Relaxed surfaces of Ca16Pt7 (Fm-3m)

Miller indices refer to the conventional cell with roughly a = 13.9 Å. A slab's termination, or an adsorbate's site, needn't be the most stable one. Unless it was free, the lattice is the bulk crystal's, which may come from another functional.

A (111) slab with Ca8Pt3 beyond the crystal's formula (24 Ca and 10 Pt atoms), relaxed in r2SCAN:
34
Lattice="9.8642 0 0 -4.9321 8.5426 0 0 0 25.167" pbc="T T F"
Ca 2.862 1.652 7.297
Ca 7.002 1.652 7.297
Ca 4.932 5.238 7.297
Ca 0 5.695 7.333
Pt 4.932 0.012 8.569
Pt 2.476 4.266 8.569
Pt 7.388 4.266 8.569
Ca 0 2.954 9.539
Ca -2.374 7.066 9.539
Ca 2.374 7.066 9.539
Ca 4.932 2.848 9.694
Ca 4.932 0.013 11.564
Ca 2.477 4.265 11.564
Ca 7.387 4.265 11.564
Ca 0 0 11.739
Pt 0 2.848 12.583
Pt 4.932 2.848 12.583
Pt -2.466 7.119 12.583
Pt 2.466 7.119 12.583
Ca 0 5.695 13.428
Ca 2.477 1.43 13.603
Ca 7.387 1.43 13.603
Ca 4.932 5.682 13.603
Ca 4.932 2.848 15.473
Ca 0 2.741 15.628
Ca -2.558 7.172 15.628
Ca 2.558 7.172 15.628
Pt 2.476 1.43 16.598
Pt 7.388 1.43 16.598
Pt 4.932 5.684 16.598
Ca 0 0 17.834
Ca 4.932 0.457 17.87
Ca 2.862 4.043 17.87
Ca 7.002 4.043 17.87

A (111) slab with Ca8Pt4 beyond the crystal's formula (24 Ca and 11 Pt atoms), relaxed in r2SCAN:
35
Lattice="9.8642 0 0 -4.9321 8.5426 0 0 0 25.0624" pbc="T T F"
Ca 0 2.809 7.406
Ca -2.5 7.138 7.406
Ca 2.5 7.138 7.406
Ca 4.932 2.848 7.512
Pt 0 5.695 8.479
Pt 2.451 1.415 8.565
Pt 7.414 1.415 8.565
Pt 4.932 5.713 8.565
Ca 0 0 9.515
Ca -2.424 4.296 9.476
Ca 2.424 4.296 9.476
Ca 0 8.494 9.476
Ca 0 5.695 11.416
Ca 2.62 1.512 11.473
Ca 7.245 1.512 11.473
Ca 4.932 5.518 11.473
Pt 4.932 0 12.531
Pt -2.466 4.271 12.531
Pt 2.466 4.271 12.531
Ca 4.932 2.848 13.646
Ca 0 3.025 13.59
Ca -2.312 7.03 13.59
Ca 2.312 7.03 13.59
Ca 0 0 15.548
Ca 4.932 0.049 15.587
Ca 2.508 4.247 15.587
Ca 7.356 4.247 15.587
Pt 0 2.83 16.497
Pt -2.482 7.128 16.497
Pt 2.482 7.128 16.497
Pt 4.932 2.848 16.583
Ca 0 5.695 17.551
Ca 2.432 1.404 17.656
Ca 7.432 1.404 17.656
Ca 4.932 5.734 17.656

A (111) slab with Ca2Pt beyond the crystal's formula (50 Ca and 22 Pt atoms), relaxed in r2SCAN:
72
Lattice="9.8642 0 0 0 17.0853 0 0 0 29.0391" pbc="T T F"
Ca 0 5.663 7.59
Ca 0 2.482 9.447
Ca 4.932 2.747 9.437
Ca 4.932 11.36 9.379
Ca 2.415 15.658 9.382
Ca 7.45 15.658 9.382
Ca 2.723 7.306 9.476
Ca 7.141 7.306 9.476
Ca 0 11.458 9.469
Pt 0 5.705 10.281
Pt 4.932 14.232 10.457
Pt 2.463 1.352 10.583
Pt 7.401 1.352 10.583
Pt 4.932 5.712 10.579
Pt 2.503 10.007 10.595
Pt 7.361 10.007 10.595
Pt 0 14.246 10.577
Ca 2.414 4.279 11.334
Ca 7.45 4.279 11.334
Ca 0 8.506 11.367
Ca 2.508 12.844 11.476
Ca 7.357 12.844 11.476
Ca 4.932 17.014 11.48
Ca 0 16.979 11.638
Ca 4.932 8.659 11.727
Ca 0 5.686 13.312
Ca 4.932 5.439 13.442
Ca 4.932 14.229 13.363
Ca 2.634 1.562 13.484
Ca 7.23 1.562 13.484
Ca 2.229 10.067 13.496
Ca 7.635 10.067 13.496
Ca 0 14.016 13.51
Pt 4.932 0.041 14.533
Pt 2.466 4.271 14.52
Pt 7.398 4.271 14.52
Pt 0 8.502 14.506
Pt 2.466 12.814 14.52
Pt 7.398 12.814 14.52
Ca 4.932 11.612 15.53
Ca 2.703 15.561 15.544
Ca 7.162 15.561 15.544
Ca 0 3.104 15.597
Ca 2.298 6.981 15.555
Ca 7.566 6.981 15.555
Ca 4.932 2.857 15.727
Ca 0 11.399 15.676
Ca 0 16.969 17.312
Ca 4.932 8.649 17.401
Ca 0 8.614 17.559
Ca 2.425 12.784 17.563
Ca 7.44 12.784 17.563
Ca 4.932 0.037 17.672
Ca 2.518 4.263 17.705
Ca 7.347 4.263 17.705
Pt 2.429 15.621 18.444
Pt 7.435 15.621 18.444
Pt 0 2.831 18.46
Pt 2.469 7.191 18.456
Pt 7.395 7.191 18.456
Pt 4.932 11.382 18.462
Pt 0 11.396 18.582
Pt 4.932 2.838 18.758
Ca 2.209 1.236 19.563
Ca 7.655 1.236 19.563
Ca 0 5.795 19.602
Ca 4.932 6.061 19.592
Ca 4.932 14.17 19.57
Ca 2.517 9.97 19.657
Ca 7.347 9.97 19.657
Ca 0 14.268 19.66
Ca 4.932 2.879 21.449

A (111) slab with Ca18Pt6 beyond the crystal's formula (50 Ca and 20 Pt atoms), relaxed in r2SCAN:
70
Lattice="9.8642 0 0 0 17.0853 0 0 0 29.1398" pbc="T T F"
Ca 8.06 4.292 7.845
Ca 0.983 6.344 8.948
Ca 2.881 1.739 9.16
Ca 2.12 10.302 9.209
Ca 7.77 10.119 9.308
Ca 9.729 13.81 9.323
Ca 4.847 14.199 9.271
Ca 4.885 5.471 9.386
Ca 7.045 1.241 9.518
Pt 7.245 4.073 10.429
Pt 2.563 4.416 10.532
Pt 0.166 8.637 10.546
Pt 2.397 12.86 10.533
Pt 7.339 12.717 10.573
Pt 4.807 17.038 10.579
Ca 0.044 3.253 11.279
Ca 7.895 6.817 11.332
Ca 4.871 11.504 11.545
Ca 2.468 15.657 11.477
Ca 7.106 15.398 11.643
Ca 4.851 2.832 11.651
Ca 2.517 7.268 11.712
Ca 9.841 11.37 11.686
Ca 7.415 4.175 13.532
Ca 2.468 4.315 13.542
Ca 2.4 12.875 13.476
Ca 4.855 0.038 13.578
Ca 9.797 0.108 13.56
Ca 9.861 8.509 13.632
Ca 5.158 8.516 13.696
Ca 7.353 12.72 13.662
Pt 7.314 15.632 14.545
Pt 2.352 15.752 14.549
Pt 0 2.848 14.57
Pt 4.932 2.848 14.57
Pt 7.512 7.028 14.591
Pt 2.55 7.149 14.595
Pt 0 11.39 14.57
Pt 4.932 11.39 14.57
Ca 4.706 14.264 15.444
Ca 2.511 10.06 15.478
Ca 0.003 14.271 15.507
Ca 7.396 1.381 15.598
Ca 2.45 1.52 15.608
Ca 0.067 5.587 15.579
Ca 5.009 5.657 15.562
Ca 7.464 9.906 15.664
Ca 7.347 15.512 17.427
Ca 5.013 2.863 17.489
Ca 2.759 7.382 17.497
Ca 0.023 11.411 17.453
Ca 4.994 11.276 17.594
Ca 7.396 7.123 17.663
Ca 1.969 15.964 17.808
Ca 9.82 2.442 17.86
Pt 7.302 1.279 18.608
Pt 5.057 5.743 18.561
Pt 7.468 9.92 18.607
Pt 2.525 10.063 18.567
Pt 9.698 14.143 18.594
Pt 2.619 1.622 18.711
Ca 2.819 4.454 19.622
Ca 4.979 0.224 19.754
Ca 0.135 8.971 19.817
Ca 2.094 12.661 19.831
Ca 5.017 8.581 19.868
Ca 7.745 12.479 19.931
Ca 6.983 3.956 19.98
Ca 8.881 16.436 20.191
Ca 1.804 1.403 21.295

A (111) slab with Ca6Pt beyond the crystal's formula (54 Ca and 22 Pt atoms), relaxed in r2SCAN:
76
Lattice="9.8642 0 0 0 17.0853 0 0 0 29.0353" pbc="T T F"
Ca 4.932 6.024 7.468
Ca 2.667 9.707 7.523
Ca 7.197 9.707 7.523
Ca 0 2.651 9.339
Ca 4.932 2.609 9.393
Ca 2.467 15.772 9.366
Ca 7.397 15.772 9.366
Ca 0 11.681 9.473
Ca 4.932 11.829 9.491
Ca 2.189 6.774 9.562
Ca 7.675 6.774 9.562
Pt 4.932 5.566 10.229
Pt 2.453 10.056 10.255
Pt 7.412 10.056 10.255
Pt 2.455 1.331 10.624
Pt 7.409 1.331 10.624
Pt 0 5.409 10.632
Pt 0 14.378 10.61
Pt 4.932 14.416 10.618
Ca 4.932 8.53 10.685
Ca 0 8.635 11.37
Ca 2.464 4.05 11.535
Ca 7.401 4.05 11.535
Ca 2.48 13.019 11.548
Ca 7.385 13.019 11.548
Ca 0 0.007 11.567
Ca 4.932 17.076 11.628
Ca 4.932 5.672 13.29
Ca 2.493 10.023 13.25
Ca 7.371 10.023 13.25
Ca 0 5.643 13.48
Ca 0 14.149 13.536
Ca 2.561 1.404 13.605
Ca 7.304 1.404 13.605
Ca 4.932 14.317 13.622
Pt 0 8.566 14.334
Pt 2.466 4.271 14.518
Pt 7.398 4.271 14.518
Pt 2.466 12.814 14.518
Pt 7.398 12.814 14.518
Pt 4.932 17.062 14.701
Ca 2.371 7.139 15.431
Ca 7.493 7.139 15.431
Ca 0 11.311 15.413
Ca 4.932 11.479 15.499
Ca 4.932 2.9 15.555
Ca 0 2.871 15.745
Ca 2.439 15.605 15.785
Ca 7.425 15.605 15.785
Ca 0 8.551 17.408
Ca 2.468 4.493 17.5
Ca 7.396 4.493 17.5
Ca 4.932 8.535 17.468
Ca 2.453 12.608 17.488
Ca 7.412 12.608 17.488
Ca 4.932 16.993 17.665
Ca 0 0.013 18.351
Pt 4.932 3.133 18.404
Pt 2.477 7.211 18.412
Pt 7.387 7.211 18.412
Pt 0 11.212 18.417
Pt 4.932 11.25 18.425
Pt 0 2.976 18.806
Pt 2.479 15.572 18.781
Pt 7.385 15.572 18.781
Ca 2.743 1.769 19.473
Ca 7.121 1.769 19.473
Ca 0 13.799 19.544
Ca 0 5.934 19.642
Ca 4.932 13.947 19.562
Ca 4.932 5.892 19.696
Ca 2.465 9.856 19.669
Ca 7.399 9.856 19.669
Ca 2.265 15.921 21.512
Ca 7.599 15.921 21.512
Ca 0 2.518 21.568

A (111) slab with Ca10Pt4 beyond the crystal's formula (26 Ca and 11 Pt atoms), relaxed in r2SCAN:
37
Lattice="9.8642 0 0 -4.9321 8.5426 0 0 0 29.0391" pbc="T T F"
Ca 0 5.695 7.581
Ca 4.932 2.848 9.414
Ca 0 2.534 9.472
Ca -2.737 7.276 9.472
Ca 2.737 7.276 9.472
Pt 0 5.695 10.279
Pt 2.45 1.415 10.626
Pt 7.414 1.415 10.626
Pt 4.932 5.713 10.626
Ca -2.422 4.297 11.377
Ca 2.422 4.297 11.377
Ca 0 8.492 11.377
Ca 0 0 11.842
Ca 0 5.695 13.279
Ca 2.706 1.562 13.516
Ca 7.158 1.562 13.516
Ca 4.932 5.418 13.516
Pt 4.932 0 14.52
Pt -2.466 4.271 14.52
Pt 2.466 4.271 14.52
Ca 0 3.124 15.523
Ca -2.226 6.98 15.523
Ca 2.226 6.98 15.523
Ca 4.932 2.848 15.761
Ca 0 0 17.197
Ca 4.932 0.051 17.662
Ca 2.51 4.246 17.662
Ca 7.354 4.246 17.662
Pt 0 2.829 18.413
Pt -2.482 7.128 18.413
Pt 2.482 7.128 18.413
Pt 4.932 2.848 18.76
Ca 2.195 1.267 19.567
Ca 7.67 1.267 19.567
Ca 0 5.695 19.625
Ca 4.932 6.008 19.567
Ca 4.932 2.848 21.458

A (111) slab with Ca8Pt2 beyond the crystal's formula (40 Ca and 16 Pt atoms), relaxed in r2SCAN:
56
Lattice="9.8642 0 0 -4.9321 8.5426 0 0 0 33.1165" pbc="T T F"
Ca 0 2.285 7.188
Ca -2.953 7.4 7.188
Ca 2.953 7.4 7.188
Ca 4.932 2.848 7.54
Pt 2.435 1.406 8.543
Pt 7.429 1.406 8.543
Pt 4.932 5.731 8.543
Ca -2.296 4.37 9.382
Ca 2.296 4.37 9.382
Ca 0 8.346 9.382
Ca 0 0 9.792
Ca 2.773 1.601 11.388
Ca 7.092 1.601 11.388
Ca 4.932 5.341 11.388
Ca 0 5.695 11.895
Pt -2.459 4.275 12.53
Pt 2.459 4.275 12.53
Pt 0 8.535 12.53
Ca 0 2.733 13.523
Ca -2.565 7.176 13.523
Ca 2.565 7.176 13.523
Ca 4.932 2.848 13.67
Ca 4.932 0.004 15.529
Ca 2.469 4.27 15.529
Ca 7.395 4.27 15.529
Ca 0 0 15.809
Pt 0 2.848 16.558
Pt 4.932 2.848 16.558
Pt -2.466 7.119 16.558
Pt 2.466 7.119 16.558
Ca 0 5.695 17.308
Ca 2.469 1.426 17.588
Ca 7.395 1.426 17.588
Ca 4.932 5.692 17.588
Ca 4.932 2.848 19.446
Ca 0 2.962 19.593
Ca -2.367 7.062 19.593
Ca 2.367 7.062 19.593
Pt 2.459 1.42 20.586
Pt 7.405 1.42 20.586
Pt 4.932 5.703 20.586
Ca 0 0 21.221
Ca 4.932 0.354 21.729
Ca 2.773 4.094 21.729
Ca 7.092 4.094 21.729
Ca 0 5.695 23.325
Ca 2.296 1.325 23.734
Ca 7.568 1.325 23.734
Ca 4.932 5.892 23.734
Pt -2.435 4.289 24.573
Pt 2.435 4.289 24.573
Pt 0 8.507 24.573
Ca 4.932 2.848 25.576
Ca 0 3.41 25.928
Ca -1.979 6.837 25.928
Ca 1.979 6.837 25.928

A (111) slab with Ca14Pt4 beyond the crystal's formula (46 Ca and 18 Pt atoms), relaxed in r2SCAN:
64
Lattice="9.8642 0 0 0 17.0853 0 0 0 25.167" pbc="T T F"
Ca 9.501 6.413 6.946
Ca 2.003 10.251 7.23
Ca 9.792 13.648 7.269
Ca 7.693 10.143 7.428
Ca 4.983 13.966 7.408
Ca 5.209 5.301 7.465
Ca 7.09 1.639 7.773
Pt 7.698 4.478 8.281
Pt 2.441 12.774 8.61
Pt 9.832 8.695 8.67
Pt 7.37 12.666 8.689
Pt 5.092 16.772 8.674
Ca 0.223 3.493 9.397
Ca 3.937 2.158 9.454
Ca 2.551 15.564 9.457
Ca 7.388 15.378 9.597
Ca 7.579 7.037 9.662
Ca 2.292 7.341 9.714
Ca 4.793 11.357 9.706
Ca 0.084 11.473 9.807
Ca 7.066 3.859 10.985
Ca 9.834 0.144 11.434
Ca 5.034 16.864 11.607
Ca 9.582 8.747 11.702
Ca 7.339 12.677 11.667
Ca 2.488 12.945 11.711
Ca 2.576 4.345 11.902
Ca 5.141 8.614 12.049
Pt 0.03 2.878 12.342
Pt 4.852 2.675 12.383
Pt 2.466 7.119 12.583
Pt 7.398 7.119 12.583
Pt 2.466 15.662 12.583
Pt 7.398 15.662 12.583
Pt 4.902 11.36 12.825
Pt 0.08 11.563 12.784
Ca 9.655 5.624 13.118
Ca 2.356 9.893 13.265
Ca 2.444 1.293 13.456
Ca 7.458 1.561 13.5
Ca 5.214 5.49 13.465
Ca 9.762 14.459 13.56
Ca 4.962 14.093 13.733
Ca 7.731 10.378 14.182
Ca 4.848 2.765 15.36
Ca 0.139 2.881 15.461
Ca 2.64 6.897 15.453
Ca 7.217 7.2 15.505
Ca 7.409 15.945 15.57
Ca 0.995 12.08 15.713
Ca 2.381 15.759 15.71
Ca 4.709 10.745 15.77
Pt 7.427 1.571 16.478
Pt 4.964 5.542 16.497
Pt 9.704 14.551 16.493
Pt 2.491 1.464 16.557
Pt 7.098 9.76 16.886
Ca 7.706 12.599 17.394
Ca 7.103 4.094 17.739
Ca 9.588 8.937 17.702
Ca 9.814 0.271 17.759
Ca 5.004 0.59 17.898
Ca 2.929 3.987 17.937
Ca 5.296 7.825 18.221

A (111) slab with Ca20Pt6 beyond the crystal's formula (52 Ca and 20 Pt atoms), relaxed in r2SCAN:
72
Lattice="9.8642 0 0 0 17.0853 0 0 0 29.1398" pbc="T T F"
Ca 2.098 4.198 7.467
Ca 7.766 4.198 7.467
Ca 2.076 10.246 9.236
Ca 7.788 10.246 9.236
Ca 4.932 14.162 9.315
Ca 2.838 1.235 9.394
Ca 7.027 1.235 9.394
Ca 4.932 5.61 9.356
Ca 0 13.902 9.425
Ca 0 6.217 9.462
Pt 2.48 4.313 10.236
Pt 7.384 4.313 10.236
Pt 2.467 12.782 10.586
Pt 7.397 12.782 10.586
Pt 0 8.711 10.672
Pt 4.932 16.988 10.682
Ca 0 3.04 11.054
Ca 4.932 2.901 11.557
Ca 2.463 7.209 11.591
Ca 7.401 7.209 11.591
Ca 4.932 11.424 11.555
Ca 0 11.378 11.705
Ca 2.669 15.482 11.669
Ca 7.195 15.482 11.669
Ca 2.351 4.195 13.413
Ca 7.513 4.195 13.413
Ca 0 0.134 13.512
Ca 2.435 12.762 13.583
Ca 7.429 12.762 13.583
Ca 4.932 0.16 13.682
Ca 0 8.464 13.659
Ca 4.932 8.527 13.869
Pt 0 2.848 14.57
Pt 4.932 2.848 14.57
Pt 2.455 7.058 14.552
Pt 7.409 7.058 14.552
Pt 0 11.39 14.57
Pt 4.932 11.39 14.57
Pt 2.455 15.722 14.588
Pt 7.409 15.722 14.588
Ca 4.932 14.254 15.271
Ca 4.932 5.535 15.457
Ca 0 14.316 15.481
Ca 0 5.561 15.628
Ca 2.435 10.018 15.557
Ca 7.429 10.018 15.557
Ca 2.351 1.5 15.726
Ca 7.513 1.5 15.726
Ca 0 11.402 17.434
Ca 2.669 7.299 17.47
Ca 7.195 7.299 17.47
Ca 2.463 15.572 17.549
Ca 7.401 15.572 17.549
Ca 4.932 2.794 17.583
Ca 4.932 11.357 17.585
Ca 0 2.655 18.086
Pt 4.932 5.792 18.458
Pt 0 14.069 18.468
Pt 2.467 9.998 18.553
Pt 7.397 9.998 18.553
Pt 2.48 1.382 18.904
Pt 7.384 1.382 18.904
Ca 2.838 4.46 19.745
Ca 7.027 4.46 19.745
Ca 0 8.878 19.715
Ca 0 16.564 19.677
Ca 4.932 0.085 19.783
Ca 4.932 8.619 19.825
Ca 2.076 12.534 19.904
Ca 7.788 12.534 19.904
Ca 2.098 1.497 21.673
Ca 7.766 1.497 21.673
